Relaxed structures from a DFT study of an O vacancy near the interface of amorphous HfO2 on amorphous SiO2

They can include metastable forms and reference structures, such as a clean host or a free molecule. Learned potentials proposed many of the starting structures, and made any amorphous part.

A reaction's end (HHf40O149Si35, charge +1), relaxed in r2SCAN:
225
Lattice="11 0 0 0 11 0 0 0 24.3671" pbc="T T T"
O 7.032 3.717 0.071
Hf 8.03 7.376 0.111
Si 7.993 2.401 0.171
Hf 3.28 10.767 0.239
O 0.782 8.692 0.479
O 1.193 3.297 0.561
O 7.037 1.274 0.923
Hf 4.334 7.611 0.912
O 9.313 2.838 1.058
Hf 10.61 4.665 1.126
O 6.248 8.021 1.231
O 1.585 0.274 1.284
Hf 10.797 10.32 1.256
O 8.722 5.854 1.447
O 9.05 8.74 1.364
Hf 7.277 10.113 1.467
O 3.973 0.889 1.866
O 3.371 9.266 1.906
O 9.073 0.173 1.951
Hf 2.235 2.138 2.057
O 0.658 5.926 2.275
O 4.206 3.375 2.489
O 3.459 6.716 2.498
Hf 5.676 1.961 2.68
O 0.217 9.139 2.944
O 5.834 10.802 2.913
O 0.241 1.627 2.95
O 7.397 3.024 2.956
Hf 9.279 1.924 3.062
Hf 7.896 4.987 3.149
O 9.834 4.175 3.208
Hf 1.671 7.681 3.211
O 7.571 9.171 3.279
O 1.699 3.605 3.41
Hf 9.354 8.293 3.371
Hf 3.718 10.485 3.501
O 5.957 5.483 3.618
Hf 3.953 5.049 3.66
O 2.58 1.06 3.926
O 8.194 0.625 4.315
Hf 0.406 5.046 4.308
O 8.336 6.68 4.265
O 10.934 7.148 4.402
O 2.709 8.822 4.519
O 5.383 1.709 4.625
O 2.198 6.039 4.625
Hf 6.69 10.126 4.824
Hf 1.146 2.051 4.963
O 10.009 2.363 5.162
O 4.698 10.192 5.208
O 9.296 9.112 5.273
O 3.89 3.916 5.359
O 7.642 4.434 5.411
O 6.171 8.199 5.422
O 0.306 0.208 5.554
Hf 6.538 6.241 5.604
O 4.479 6.328 5.58
O 1.263 3.921 5.83
Hf 9.225 0.394 6.018
O 10.183 5.336 5.993
Hf 4.137 8.387 6.127
Hf 9.848 7.343 6.186
Hf 4.462 2.207 6.32
Hf 9.09 3.658 6.515
O 2.441 1.658 6.609
Hf 2.75 5.189 6.609
O 7.332 10.675 6.668
O 8.073 6.761 7.011
O 8.386 1.868 7.111
Hf 0.899 10.105 7.056
O 0.453 8.076 7.171
O 2.822 9.708 7.338
O 4.902 0.572 7.534
O 3.2 7.026 7.538
O 5.913 2.891 7.599
O 9.901 10.352 7.662
O 5.104 8.767 7.877
O 3.396 3.699 7.973
O 1.199 5.577 8.022
O 0.059 3.03 8.085
O 5.78 5.722 8.064
Hf 6.8 1 8.189
Hf 1.864 2.24 8.518
O 8.844 4.243 8.457
O 1.007 0.395 8.589
Hf 7.748 5.958 8.855
Hf 1.658 7.452 8.864
Hf 4.063 10.34 8.935
Hf 5.094 3.983 9.261
Hf 10.854 4.648 9.282
Hf 4.861 7.325 9.254
O 9.648 6.441 9.518
O 3.352 1.241 9.562
O 8.482 1.173 9.59
O 6.932 7.619 9.594
O 6.188 10.439 9.551
Hf 10.197 10.899 9.603
O 3.214 8.515 9.703
O 0.404 8.923 9.703
O 3.783 5.773 9.956
O 5.991 2.189 10.066
O 6.882 4.617 10.184
O 1.397 3.568 10.323
Hf 8.005 2.906 10.544
O 1.053 6.282 10.502
O 9.072 9.465 10.466
Hf 7.14 9.207 10.781
O 9.827 3.744 10.936
Hf 10.26 7.777 10.921
O 10.953 0.983 11.016
O 4.004 3.624 11.038
O 5.242 8.213 11.28
O 4.091 10.533 11.32
Hf 4.207 1.654 11.422
Hf 2.573 5.066 11.461
Hf 0.265 2.645 11.935
O 8.38 7.61 11.994
Si 4.29 9.186 12.192
O 2.39 1.88 12.346
O 7.998 2.251 12.386
O 7.208 10.693 12.372
O 0.183 7.696 12.613
O 5.492 1.574 12.932
H 6.411 10.249 12.875
O 1.018 4.355 13.023
O 3.414 5.888 13.049
O 2.991 8.641 12.972
Si 7.037 1.204 13.126
O 5.369 9.528 13.437
Si 8.126 7.402 13.599
Si 1.861 1.383 13.833
O 0.325 1.84 13.767
O 2.018 10.807 13.927
O 7.845 5.844 14.004
Si 10.968 7.592 14.2
O 9.657 4.057 14.297
Si 2.344 9.303 14.327
Si 4.223 5.959 14.434
Si 6.262 8.468 14.377
Si 0.226 4.551 14.473
O 5.271 7.21 14.526
O 9.405 7.951 14.463
O 4.975 4.529 14.604
O 7.426 0.921 14.655
O 0.296 6.132 14.756
O 2.8 2.12 14.897
O 1.004 8.617 14.877
Si 8.405 4.76 15.081
O 3.433 9.276 15.516
O 6.922 9.453 15.505
O 7.198 3.815 15.653
O 0.738 3.867 15.836
O 3.382 6.192 15.819
Si 7.643 10.888 15.872
Si 5.59 3.867 15.958
O 4.96 2.4 16.28
O 9.217 10.923 16.267
Si 3.402 1.958 16.388
O 9.066 5.482 16.364
O 3.062 0.47 16.888
O 0.332 1.43 16.873
Si 3.384 9.905 17.007
Si 0.926 2.94 17.141
O 6.902 0.361 17.22
O 5.095 4.792 17.215
Si 4.174 6.144 17.246
O 2.531 2.9 17.38
Si 10.027 0.663 17.472
O 5.254 7.337 17.479
O 4.807 9.865 17.678
Si 8.904 5.733 17.943
O 2.407 9.01 17.922
O 7.571 6.539 18.201
O 9.183 1.819 18.261
Si 6.17 10.384 18.265
O 3.085 6.411 18.417
O 0.196 3.483 18.488
O 10.16 6.586 18.476
Si 6.407 7.516 18.611
O 6.996 9.027 18.589
O 10.367 10.555 18.604
O 8.731 4.346 18.739
Si 2.592 7.846 19.043
Si 9.715 3.125 19.069
O 5.912 0.215 19.605
O 1.183 7.625 19.726
Si 10.644 7.24 19.863
O 5.884 7.105 20.091
Si 9.873 10.202 20.109
O 3.627 8.379 20.189
O 9.837 8.595 20.249
O 8.404 10.779 20.451
Si 7.005 0.533 20.733
O 9.684 2.906 20.686
O 7.208 2.123 20.784
O 10.456 6.162 21.069
Si 4.707 7.576 21.097
O 10.922 10.903 21.133
Si 8.356 2.886 21.621
O 3.919 6.317 21.738
O 7.803 4.354 21.999
O 6.351 0.05 22.12
O 5.396 8.553 22.22
O 1.042 7.514 22.55
Si 0.437 0.346 22.586
O 0.994 1.885 22.58
Si 10.665 6.592 22.62
O 5.19 4.24 22.665
O 2.588 4.132 22.783
Si 3.869 5.161 22.886
O 1.741 10.298 22.93
O 8.54 2.076 23.034
Si 6.113 9.761 23.027
Si 6.678 4.651 23.137
O 9.426 7.462 23.127
Si 1.958 2.823 23.507
O 6.753 6.188 23.544
Si 1.607 8.676 23.483
O 10.794 5.358 23.674
O 10.428 0.03 23.778
O 3.19 8.622 23.846
O 7.49 9.356 23.789
O 3.071 1.811 24.127
O 3.93 5.925 24.306
O 5.241 10.253 24.326

A reaction's end (HHf40O149Si35, charge +1), relaxed in r2SCAN:
225
Lattice="11 0 0 0 11 0 0 0 24.3671" pbc="T T T"
O 7.016 3.712 0.052
Hf 8.014 7.375 0.111
Si 7.978 2.398 0.162
Hf 3.271 10.771 0.234
O 0.764 8.691 0.482
O 1.17 3.289 0.557
O 7.023 1.276 0.915
Hf 4.313 7.608 0.908
O 9.298 2.834 1.046
Hf 10.59 4.663 1.127
O 6.228 8.03 1.209
O 1.569 0.275 1.27
Hf 10.784 10.323 1.264
O 8.702 5.851 1.442
O 9.035 8.733 1.367
Hf 7.267 10.12 1.47
O 9.054 0.172 1.946
O 3.954 0.897 1.863
O 3.381 9.279 1.889
Hf 2.209 2.132 2.06
O 0.641 5.919 2.274
O 4.184 3.384 2.491
O 3.439 6.722 2.494
Hf 5.655 1.968 2.675
O 0.217 1.597 2.947
O 7.38 3.027 2.947
O 0.203 9.14 2.947
O 5.821 10.81 2.908
Hf 9.262 1.924 3.065
O 9.817 4.169 3.202
Hf 7.882 4.988 3.153
Hf 1.648 7.673 3.219
O 7.554 9.174 3.28
O 1.654 3.585 3.411
Hf 9.338 8.296 3.38
Hf 3.707 10.485 3.5
O 5.948 5.494 3.608
Hf 3.952 5.063 3.661
O 2.56 1.054 3.925
O 8.187 0.626 4.316
Hf 0.39 5.036 4.312
O 8.323 6.682 4.265
O 10.919 7.144 4.403
O 2.711 8.817 4.502
O 5.37 1.714 4.619
O 2.183 6.034 4.62
Hf 6.675 10.134 4.826
Hf 1.129 2.043 4.972
O 9.999 2.368 5.163
O 4.684 10.201 5.209
O 3.876 3.918 5.349
O 9.284 9.113 5.279
O 7.628 4.439 5.404
O 6.159 8.206 5.418
O 0.298 0.205 5.582
Hf 6.533 6.25 5.612
O 4.473 6.329 5.569
O 1.254 3.918 5.833
Hf 9.214 0.393 6.026
O 10.173 5.335 5.998
Hf 4.13 8.392 6.128
Hf 9.842 7.344 6.196
Hf 4.455 2.214 6.318
Hf 9.068 3.664 6.523
O 2.433 1.665 6.611
Hf 2.744 5.191 6.604
O 7.316 10.684 6.667
O 8.059 6.773 7.012
O 8.379 1.87 7.115
Hf 0.876 10.109 7.101
O 0.452 8.073 7.166
O 2.804 9.708 7.351
O 4.887 0.584 7.53
O 3.197 7.03 7.517
O 5.909 2.905 7.587
O 9.877 10.359 7.678
O 5.1 8.772 7.874
O 3.398 3.709 7.971
O 1.21 5.571 8.029
O 0.05 3.036 8.091
O 5.779 5.738 8.065
Hf 6.782 1.013 8.19
Hf 1.862 2.253 8.512
O 8.836 4.261 8.456
O 0.977 0.426 8.614
Hf 7.739 5.993 8.873
Hf 1.686 7.456 8.851
Hf 4.054 10.349 8.944
Hf 5.099 4 9.255
Hf 10.842 4.654 9.272
Hf 4.89 7.355 9.28
O 9.677 6.465 9.449
O 3.339 1.25 9.558
O 8.467 1.181 9.592
O 6.913 7.621 9.631
O 6.149 10.467 9.551
Hf 10.164 10.926 9.622
O 3.238 8.52 9.707
O 0.45 8.939 9.676
O 3.788 5.8 9.964
O 5.979 2.208 10.05
O 6.879 4.633 10.191
O 1.393 3.583 10.336
O 9.086 9.417 10.392
O 1.06 6.3 10.5
Hf 7.989 2.91 10.567
Hf 7.137 9.303 10.835
O 9.822 3.759 10.945
Hf 10.29 7.779 10.861
O 4.003 3.643 11.039
O 10.91 0.981 11.075
O 4.044 10.556 11.334
Hf 4.202 1.66 11.415
Hf 2.58 5.082 11.448
O 5.266 8.275 11.363
Hf 0.264 2.662 11.938
O 8.412 7.517 11.895
Si 4.306 9.261 12.261
O 7.382 10.634 12.282
O 2.387 1.905 12.368
O 7.938 2.235 12.38
O 0.119 7.657 12.616
O 5.495 1.458 12.879
Si 7.041 1.035 13.015
O 2.968 8.676 12.977
O 0.987 4.384 13.058
O 3.4 5.88 13.075
Si 8.108 7.298 13.454
O 5.315 9.587 13.559
Si 1.851 1.405 13.847
O 0.327 1.899 13.8
O 7.834 5.765 13.911
O 1.95 10.824 13.944
Si 10.914 7.58 14.192
Si 6.248 8.427 14.171
Si 2.277 9.315 14.315
O 9.657 4.042 14.422
Si 4.23 5.937 14.442
O 9.307 7.927 14.433
Si 0.225 4.552 14.517
O 5.315 7.169 14.497
O 7.425 0.888 14.592
O 4.973 4.503 14.62
O 0.226 6.143 14.808
O 2.811 2.09 14.93
O 0.914 8.643 14.855
Si 8.371 4.771 15.091
H 8.165 8.813 15.353
O 7.309 9.332 15.406
O 3.331 9.257 15.529
O 7.203 3.796 15.671
Si 7.763 10.982 15.829
O 0.775 3.906 15.893
O 3.443 6.208 15.85
Si 5.598 3.833 15.964
O 9.316 10.969 16.239
O 5.002 2.353 16.273
O 8.876 5.67 16.341
Si 3.442 1.936 16.405
O 0.425 1.432 16.886
O 3.133 0.463 16.959
Si 3.389 9.885 17.008
O 6.911 0.285 17.132
Si 0.998 2.951 17.172
O 5.097 4.729 17.238
Si 4.254 6.128 17.266
O 2.602 2.908 17.396
Si 10.136 0.652 17.485
O 5.43 7.233 17.464
O 4.874 9.75 17.547
Si 8.933 5.73 17.95
O 2.43 9.039 17.982
Si 6.19 10.32 18.203
O 9.26 1.764 18.283
O 3.196 6.461 18.444
O 10.254 6.513 18.437
O 0.274 3.437 18.544
O 7.692 6.512 18.529
O 8.797 4.266 18.587
O 7.05 8.996 18.555
O 10.439 10.502 18.576
Si 6.469 7.484 18.685
Si 9.77 3.095 19.069
Si 2.627 7.861 19.081
O 5.927 0.185 19.518
O 1.22 7.565 19.734
Si 10.677 7.191 19.843
O 5.848 7.151 20.134
Si 9.899 10.162 20.078
O 9.865 8.555 20.192
O 3.612 8.427 20.25
O 8.415 10.736 20.367
Si 7.018 0.489 20.665
O 7.223 2.077 20.731
O 9.67 2.93 20.683
O 10.451 6.139 21.062
O 10.906 10.883 21.126
Si 4.675 7.591 21.151
Si 8.329 2.87 21.602
O 3.878 6.318 21.745
O 7.748 4.33 21.96
O 6.356 10.993 22.039
O 5.378 8.529 22.287
O 1.011 7.522 22.546
Si 0.417 0.334 22.586
O 0.967 1.876 22.573
Si 10.64 6.59 22.615
O 5.159 4.24 22.659
O 2.555 4.128 22.777
Si 3.836 5.155 22.89
O 1.722 10.293 22.924
O 8.512 2.068 23.016
Si 6.113 9.768 23.029
Si 6.651 4.645 23.123
O 9.392 7.457 23.102
Si 1.932 2.814 23.503
O 6.746 6.18 23.532
Si 1.586 8.675 23.485
O 10.771 5.362 23.673
O 10.406 0.017 23.774
O 3.17 8.619 23.843
O 7.488 9.373 23.792
O 3.054 1.808 24.111
O 3.904 5.917 24.309
O 5.236 10.306 24.297

A reaction's end (HHf40O149Si35, charge +1), relaxed in r2SCAN:
225
Lattice="11 0 0 0 11 0 0 0 24.3671" pbc="T T T"
O 7.034 3.722 0.074
Hf 8.05 7.374 0.13
Si 7.989 2.401 0.177
Hf 3.315 10.776 0.214
O 0.796 8.739 0.522
O 1.218 3.288 0.554
O 7.024 1.279 0.918
Hf 4.348 7.62 0.902
O 9.311 2.831 1.061
Hf 10.623 4.639 1.133
O 6.264 8.02 1.229
O 1.645 0.276 1.267
Hf 10.826 10.393 1.336
O 9.057 8.74 1.374
O 8.739 5.854 1.466
Hf 7.274 10.101 1.467
O 3.999 0.898 1.852
O 3.409 9.272 1.889
O 9.036 0.167 1.954
Hf 2.25 2.124 2.048
O 0.677 5.897 2.27
O 4.191 3.384 2.508
O 3.472 6.717 2.484
Hf 5.673 1.962 2.678
O 0.203 1.486 2.893
O 5.84 10.796 2.913
O 7.391 3.028 2.955
O 0.222 9.143 2.97
Hf 9.263 1.906 3.068
O 9.837 4.15 3.209
Hf 7.916 4.982 3.166
Hf 1.665 7.661 3.202
O 7.566 9.15 3.282
O 1.593 3.516 3.401
Hf 9.357 8.284 3.37
Hf 3.733 10.472 3.489
O 5.987 5.504 3.619
Hf 4.005 5.081 3.669
O 2.577 1.039 3.905
O 8.184 0.612 4.322
Hf 0.412 5.016 4.31
O 8.357 6.672 4.295
O 10.943 7.125 4.387
O 2.728 8.793 4.497
O 5.382 1.693 4.619
O 2.212 6.004 4.603
Hf 6.689 10.109 4.823
Hf 1.144 2.01 4.955
O 10.018 2.334 5.143
O 4.698 10.175 5.205
O 3.891 3.894 5.337
O 9.302 9.102 5.27
O 7.653 4.422 5.413
O 6.175 8.182 5.426
O 0.311 0.173 5.56
Hf 6.56 6.231 5.637
O 4.496 6.301 5.57
O 1.274 3.89 5.825
Hf 9.229 0.361 6.015
O 10.193 5.313 5.991
Hf 4.142 8.365 6.122
Hf 9.847 7.32 6.175
Hf 4.466 2.192 6.314
Hf 9.099 3.631 6.517
O 2.443 1.632 6.589
Hf 2.756 5.159 6.596
O 7.333 10.649 6.668
O 8.084 6.765 7.032
O 8.397 1.84 7.109
Hf 0.892 10.072 7.069
O 0.458 8.04 7.157
O 2.819 9.681 7.338
O 4.9 0.552 7.525
O 3.189 7.005 7.495
O 5.926 2.872 7.583
O 9.894 10.316 7.658
O 5.111 8.735 7.877
O 3.411 3.672 7.955
O 1.215 5.534 8.027
O 0.05 3.003 8.061
O 5.798 5.712 8.059
Hf 6.797 0.973 8.18
O 8.854 4.246 8.432
Hf 1.862 2.214 8.487
O 0.986 0.385 8.585
Hf 1.683 7.422 8.839
Hf 7.754 5.958 8.882
Hf 4.06 10.316 8.934
Hf 5.114 3.963 9.241
Hf 10.839 4.616 9.26
Hf 4.899 7.323 9.283
O 3.341 1.22 9.536
O 9.669 6.411 9.517
O 8.473 1.129 9.59
O 6.16 10.432 9.558
Hf 10.175 10.862 9.6
O 6.93 7.574 9.671
O 3.233 8.481 9.694
O 0.439 8.901 9.674
O 3.789 5.757 9.933
O 5.98 2.164 10.044
O 6.893 4.581 10.185
O 1.399 3.538 10.301
O 9.076 9.376 10.389
O 1.066 6.262 10.496
Hf 7.985 2.845 10.577
O 9.825 3.686 10.918
Hf 10.298 7.758 10.893
Hf 7.135 9.274 10.854
O 10.939 0.917 11.041
O 4.013 3.606 11.021
O 5.249 8.227 11.329
O 4.029 10.512 11.297
Hf 4.214 1.62 11.393
Hf 2.564 5.031 11.397
Hf 0.274 2.597 11.904
O 8.452 7.543 12.009
Si 4.284 9.208 12.217
O 2.393 1.881 12.335
O 7.372 10.578 12.338
O 7.933 2.181 12.388
O 0.207 7.742 12.609
O 5.489 1.417 12.871
O 0.991 4.348 12.991
O 3.388 5.894 13.013
O 2.97 8.64 12.986
Si 7.036 0.996 13.061
O 5.256 9.536 13.516
Si 8.201 7.493 13.596
Si 1.874 1.408 13.829
O 0.332 1.846 13.764
O 2.071 10.84 13.976
O 9.6 4.184 14.234
O 7.723 5.976 14.158
Si 0.025 7.614 14.19
Si 6.341 8.651 14.285
Si 2.368 9.324 14.345
Si 0.206 4.574 14.428
Si 4.152 5.913 14.393
H 6.306 6.429 14.364
O 5.487 7.049 14.433
O 9.459 7.952 14.502
O 7.404 0.897 14.636
O 4.938 4.516 14.605
O 0.357 6.148 14.735
O 2.803 2.184 14.883
O 1.023 8.648 14.9
Si 8.393 4.805 15.129
O 6.952 9.461 15.543
O 3.443 9.261 15.553
O 7.17 3.876 15.683
O 0.666 3.861 15.799
O 3.41 6.315 15.767
Si 7.64 10.929 15.884
Si 5.562 3.882 15.98
O 4.938 2.428 16.317
O 9.205 10.951 16.302
Si 3.372 1.994 16.381
O 9.113 5.469 16.4
O 3.039 0.501 16.86
O 0.316 1.451 16.894
Si 3.368 9.942 17.02
Si 0.886 2.971 17.125
O 6.87 0.405 17.215
O 5.048 4.849 17.193
Si 4.173 6.227 17.222
O 2.494 2.946 17.358
O 5.275 7.394 17.43
Si 10.015 0.688 17.505
O 4.777 9.914 17.722
O 2.374 9.079 17.949
Si 8.912 5.761 17.973
O 7.578 6.592 18.143
O 9.165 1.854 18.275
Si 6.155 10.434 18.275
O 3.074 6.489 18.372
O 0.161 3.536 18.466
O 10.163 6.61 18.506
Si 6.416 7.565 18.583
O 6.993 9.077 18.58
O 10.364 10.59 18.64
O 8.702 4.385 18.778
Si 9.697 3.161 19.082
Si 2.581 7.904 19.052
O 5.908 0.26 19.618
O 1.187 7.653 19.751
Si 10.649 7.262 19.896
O 5.879 7.125 20.046
Si 9.865 10.221 20.141
O 3.635 8.407 20.187
O 9.832 8.613 20.269
O 8.389 10.792 20.459
O 9.691 2.929 20.696
Si 7.002 0.56 20.75
O 7.215 2.148 20.796
O 10.476 6.172 21.088
Si 4.718 7.59 21.082
O 10.895 10.915 21.18
Si 8.366 2.905 21.637
O 3.936 6.322 21.709
O 7.819 4.374 22.013
O 6.349 0.063 22.131
O 5.421 8.558 22.199
Si 0.437 0.361 22.625
O 1.004 1.896 22.578
Si 10.677 6.589 22.646
O 1.046 7.52 22.594
O 5.202 4.254 22.655
O 2.599 4.141 22.766
Si 3.879 5.173 22.869
O 1.74 10.307 22.937
O 8.545 2.082 23.039
Si 6.14 9.757 23.023
Si 6.685 4.664 23.146
O 9.434 7.456 23.137
Si 1.982 2.828 23.495
Si 1.604 8.695 23.518
O 6.756 6.199 23.556
O 10.8 5.344 23.683
O 10.451 0.07 23.84
O 3.198 8.635 23.838
O 7.516 9.35 23.778
O 3.106 1.814 24.092
O 3.931 5.942 24.283
O 5.272 10.233 24.33

A reaction's end (HHf40O149Si35, charge +1), relaxed in r2SCAN:
225
Lattice="11 0 0 0 11 0 0 0 24.3671" pbc="T T T"
O 7.035 3.717 0.075
Hf 8.05 7.371 0.137
Si 7.989 2.396 0.184
Hf 3.312 10.775 0.221
O 0.802 8.733 0.533
O 1.214 3.286 0.56
O 7.022 1.277 0.925
Hf 4.347 7.62 0.904
O 9.311 2.828 1.069
Hf 10.62 4.637 1.143
O 6.263 8.017 1.232
O 1.637 0.278 1.272
Hf 10.822 10.387 1.336
O 9.056 8.739 1.383
O 8.736 5.851 1.475
Hf 7.273 10.101 1.471
O 3.994 0.9 1.86
O 3.412 9.277 1.89
O 9.035 0.167 1.961
Hf 2.245 2.125 2.055
O 0.671 5.901 2.278
O 4.187 3.388 2.506
O 3.466 6.72 2.483
Hf 5.67 1.965 2.679
O 0.2 1.491 2.908
O 5.84 10.8 2.917
O 7.389 3.029 2.961
O 0.218 9.149 2.979
Hf 9.26 1.907 3.078
O 9.835 4.151 3.219
Hf 7.913 4.984 3.178
Hf 1.659 7.665 3.205
O 7.562 9.152 3.288
O 1.589 3.522 3.404
Hf 9.355 8.29 3.384
Hf 3.731 10.476 3.494
O 5.984 5.506 3.624
Hf 4.003 5.086 3.665
O 2.571 1.04 3.915
O 8.185 0.613 4.332
Hf 0.409 5.022 4.316
O 8.355 6.676 4.307
O 10.938 7.13 4.398
O 2.734 8.792 4.494
O 5.374 1.7 4.619
O 2.209 6.011 4.604
Hf 6.687 10.113 4.829
Hf 1.135 2.015 4.961
O 10.011 2.338 5.154
O 4.697 10.178 5.207
O 3.882 3.904 5.33
O 9.296 9.107 5.286
O 7.655 4.428 5.419
O 6.173 8.185 5.434
O 0.301 0.178 5.585
Hf 6.56 6.234 5.648
O 4.495 6.304 5.575
O 1.272 3.897 5.827
Hf 9.221 0.366 6.032
O 10.195 5.321 6.007
Hf 4.141 8.368 6.118
Hf 9.842 7.323 6.192
Hf 4.453 2.206 6.309
Hf 9.102 3.64 6.53
O 2.433 1.644 6.596
Hf 2.756 5.168 6.594
O 7.324 10.663 6.675
O 8.075 6.768 7.045
O 8.396 1.851 7.123
Hf 0.872 10.08 7.098
O 0.463 8.043 7.158
O 2.805 9.689 7.332
O 4.89 0.569 7.508
O 3.194 7.015 7.498
O 5.918 2.896 7.571
O 9.873 10.318 7.688
O 5.102 8.753 7.879
O 0.037 3.022 8.046
O 3.411 3.688 7.952
O 1.232 5.537 8.04
O 5.805 5.735 8.073
Hf 6.784 1.011 8.169
O 8.838 4.244 8.448
Hf 1.85 2.233 8.489
O 0.974 0.4 8.609
Hf 1.688 7.426 8.835
Hf 7.769 5.976 8.91
Hf 4.026 10.341 8.911
Hf 5.114 3.988 9.239
Hf 10.838 4.623 9.256
Hf 4.9 7.342 9.286
O 9.714 6.442 9.431
O 3.343 1.255 9.518
O 6.125 10.475 9.524
O 8.45 1.098 9.607
Hf 10.17 10.825 9.64
O 6.93 7.594 9.695
O 3.232 8.494 9.698
O 0.44 8.915 9.662
O 3.792 5.783 9.944
O 5.98 2.184 10.031
O 6.896 4.59 10.19
O 1.397 3.551 10.3
O 1.067 6.283 10.518
O 9.086 9.333 10.498
Hf 7.988 2.846 10.577
Hf 7.097 9.351 10.787
O 9.822 3.705 10.919
Hf 10.349 7.719 10.904
O 10.909 0.937 11.047
O 4.012 3.627 11.019
O 5.268 8.304 11.348
O 3.988 10.548 11.266
Hf 4.206 1.648 11.385
Hf 2.588 5.053 11.436
Hf 0.273 2.616 11.903
O 8.602 7.181 11.984
Si 4.261 9.269 12.207
O 2.388 1.879 12.335
O 7.336 10.607 12.281
O 7.929 2.191 12.393
O 0.254 7.826 12.625
O 5.48 1.453 12.861
Si 7.019 1.003 13.044
O 1.001 4.356 12.997
O 3.452 5.876 13.027
O 2.97 8.658 12.98
Si 8.334 7.209 13.542
H 7.197 8.262 13.467
O 5.205 9.698 13.51
Si 1.867 1.407 13.829
O 0.329 1.855 13.762
O 2.049 10.836 13.988
O 7.736 5.901 14.235
Si 0.037 7.63 14.195
O 9.618 4.134 14.266
Si 2.366 9.322 14.348
Si 0.215 4.564 14.44
Si 4.264 5.966 14.401
Si 5.989 8.674 14.439
O 5.339 7.23 14.456
O 9.439 7.932 14.463
O 7.393 0.826 14.61
O 5.039 4.557 14.615
O 0.327 6.149 14.714
O 2.797 2.173 14.886
O 1.033 8.642 14.941
Si 8.405 4.734 15.179
O 3.468 9.259 15.545
O 6.949 9.367 15.514
O 7.207 3.787 15.744
O 0.697 3.872 15.812
O 3.429 6.24 15.776
Si 7.635 10.864 15.857
Si 5.591 3.873 15.988
O 4.935 2.42 16.299
O 9.193 10.899 16.296
Si 3.375 1.982 16.38
O 9.147 5.399 16.44
O 3.046 0.482 16.857
O 0.292 1.44 16.865
Si 3.363 9.924 17.028
Si 0.883 2.952 17.124
O 6.846 0.341 17.171
O 5.074 4.81 17.227
Si 4.181 6.178 17.226
O 2.488 2.91 17.372
O 5.275 7.361 17.442
Si 10.002 0.668 17.489
O 4.769 9.876 17.734
O 2.369 9.044 17.936
Si 8.921 5.726 18
O 7.589 6.565 18.15
O 9.146 1.83 18.261
Si 6.154 10.398 18.272
O 3.08 6.454 18.378
O 0.151 3.5 18.468
O 10.17 6.586 18.523
Si 6.42 7.529 18.588
O 6.993 9.045 18.58
O 10.367 10.583 18.633
O 8.701 4.362 18.824
Si 2.59 7.871 19.046
Si 9.69 3.124 19.088
O 5.925 0.253 19.597
O 1.2 7.629 19.758
Si 10.66 7.247 19.905
O 5.892 7.101 20.059
Si 9.876 10.213 20.137
O 3.648 8.389 20.174
O 9.85 8.605 20.268
O 8.398 10.779 20.457
Si 7.008 0.544 20.743
O 9.694 2.878 20.7
O 7.212 2.132 20.802
O 10.477 6.165 21.103
Si 4.723 7.574 21.082
O 10.905 10.91 21.177
Si 8.369 2.883 21.642
O 3.931 6.314 21.712
O 7.829 4.356 22.014
O 6.345 0.041 22.116
O 5.418 8.543 22.205
Si 0.437 0.355 22.625
O 1.002 1.892 22.586
O 1.047 7.517 22.602
O 5.209 4.25 22.654
Si 10.678 6.588 22.658
O 2.602 4.137 22.775
Si 3.884 5.166 22.873
O 1.74 10.304 22.944
O 8.543 2.066 23.048
Si 6.137 9.746 23.023
Si 6.693 4.656 23.143
O 9.438 7.461 23.148
Si 1.98 2.824 23.502
Si 1.605 8.692 23.525
O 6.771 6.192 23.551
O 10.798 5.344 23.695
O 10.448 0.057 23.837
O 3.199 8.632 23.843
O 7.512 9.346 23.783
O 3.104 1.811 24.099
O 3.942 5.938 24.286
O 5.269 10.234 24.326
